Relaxed surfaces of TaPt3 (Pmmn)

Miller indices refer to the conventional cell with roughly a = 5.6 Å, b = 4.6 Å, c = 4.9 Å. A slab's termination, or an adsorbate's site, needn't be the most stable one. Unless it was free, the lattice is the bulk crystal's, which may come from another functional.

A (001) slab (18 Pt and 6 Ta atoms), relaxed in r2SCAN:
24
Lattice="4.5838 0 0 0 5.5634 0 0 0 27.9536" pbc="T T F"
Pt 1.146 0.004 7.55
Pt 1.146 2.777 7.55
Pt 3.438 4.173 8.16
Ta 3.438 1.391 8.358
Ta 1.146 4.173 9.825
Pt 1.146 1.391 9.943
Pt 3.438 2.79 10.7
Pt 3.438 5.555 10.7
Pt 1.146 2.789 12.352
Pt 1.146 5.556 12.352
Ta 3.438 1.391 13.196
Pt 3.438 4.173 13.208
Pt 1.146 1.391 14.746
Ta 1.146 4.173 14.757
Pt 3.438 0.007 15.602
Pt 3.438 2.774 15.602
Pt 1.146 0.008 17.253
Pt 1.146 2.774 17.253
Pt 3.438 4.173 18.011
Ta 3.438 1.391 18.128
Ta 1.146 4.173 19.595
Pt 1.146 1.391 19.793
Pt 3.438 2.786 20.404
Pt 3.438 5.559 20.404

A (010) slab (18 Pt and 6 Ta atoms), relaxed in r2SCAN:
24
Lattice="4.892 0 0 0 5.5634 0 0 0 26.3594" pbc="T T F"
Pt 1.673 1.391 7.405
Pt 4.049 0.034 7.456
Pt 4.049 2.748 7.456
Ta 1.672 4.173 7.634
Ta 3.233 1.391 9.662
Pt 0.831 0.001 9.756
Pt 0.831 2.78 9.756
Pt 3.219 4.173 9.78
Pt 4.092 0.004 12.026
Pt 1.69 1.391 12.033
Pt 4.092 2.778 12.026
Ta 1.664 4.173 12.045
Ta 3.227 1.391 14.314
Pt 0.8 2.786 14.334
Pt 3.202 4.173 14.327
Pt 0.8 5.559 14.334
Pt 1.673 1.391 16.579
Pt 4.061 2.783 16.603
Pt 4.061 5.562 16.603
Ta 1.659 4.173 16.697
Ta 3.22 1.391 18.726
Pt 0.842 2.816 18.903
Pt 0.842 5.529 18.903
Pt 3.219 4.173 18.954

A (201) slab (30 Pt and 10 Ta atoms), relaxed in r2SCAN:
40
Lattice="4.5838 0 0 0 11.2551 0 0 0 25.3753" pbc="T T F"
Pt 3.438 0.798 7.512
Pt 3.438 3.557 7.58
Pt 3.438 9.23 7.588
Ta 3.438 6.392 7.715
Pt 1.146 7.784 8.144
Pt 1.146 10.636 8.129
Pt 1.146 5.025 8.169
Ta 1.146 2.173 8.271
Ta 3.438 10.666 9.82
Pt 3.438 5.025 9.918
Pt 3.438 7.783 9.925
Pt 3.438 2.193 9.968
Pt 1.146 0.74 10.612
Ta 1.146 6.398 10.598
Pt 1.146 3.593 10.669
Pt 1.146 9.235 10.655
Pt 3.438 0.788 12.284
Ta 3.438 3.635 12.337
Pt 3.438 6.419 12.314
Pt 3.438 9.284 12.313
Ta 1.146 10.625 13.038
Pt 1.146 2.217 13.091
Pt 1.146 4.976 13.062
Pt 1.146 7.841 13.061
Pt 3.438 5.025 14.72
Pt 3.438 10.667 14.706
Pt 3.438 2.265 14.763
Ta 3.438 7.862 14.777
Pt 1.146 0.812 15.407
Pt 1.146 6.477 15.45
Pt 1.146 9.235 15.457
Ta 1.146 3.594 15.555
Ta 3.438 0.832 17.105
Pt 3.438 3.625 17.246
Pt 3.438 6.477 17.232
Pt 3.438 9.235 17.206
Ta 1.146 7.868 17.661
Pt 1.146 5.03 17.787
Pt 1.146 10.703 17.796
Pt 1.146 2.207 17.863

A (101) slab (18 Pt and 6 Ta atoms), relaxed in r2SCAN:
24
Lattice="4.5838 0 0 0 7.4083 0 0 0 25.2456" pbc="T T F"
Pt 3.438 0.089 7.52
Pt 1.146 5.934 7.803
Pt 3.438 2.679 8.415
Ta 1.146 1.099 8.691
Ta 3.438 5.379 9.218
Pt 1.146 3.777 9.501
Pt 3.438 0.602 10.271
Pt 1.146 6.397 10.481
Pt 3.438 3.309 11.123
Pt 1.146 1.705 11.392
Pt 3.438 5.91 12.003
Ta 1.146 4.31 12.289
Ta 3.438 1.203 12.957
Pt 1.146 7.012 13.242
Pt 3.438 3.808 13.853
Pt 1.146 2.204 14.123
Pt 3.438 6.525 14.764
Pt 1.146 4.911 14.974
Pt 3.438 1.736 15.744
Ta 1.146 0.134 16.028
Ta 3.438 4.414 16.554
Pt 1.146 2.834 16.831
Pt 3.438 6.988 17.443
Pt 1.146 5.424 17.725
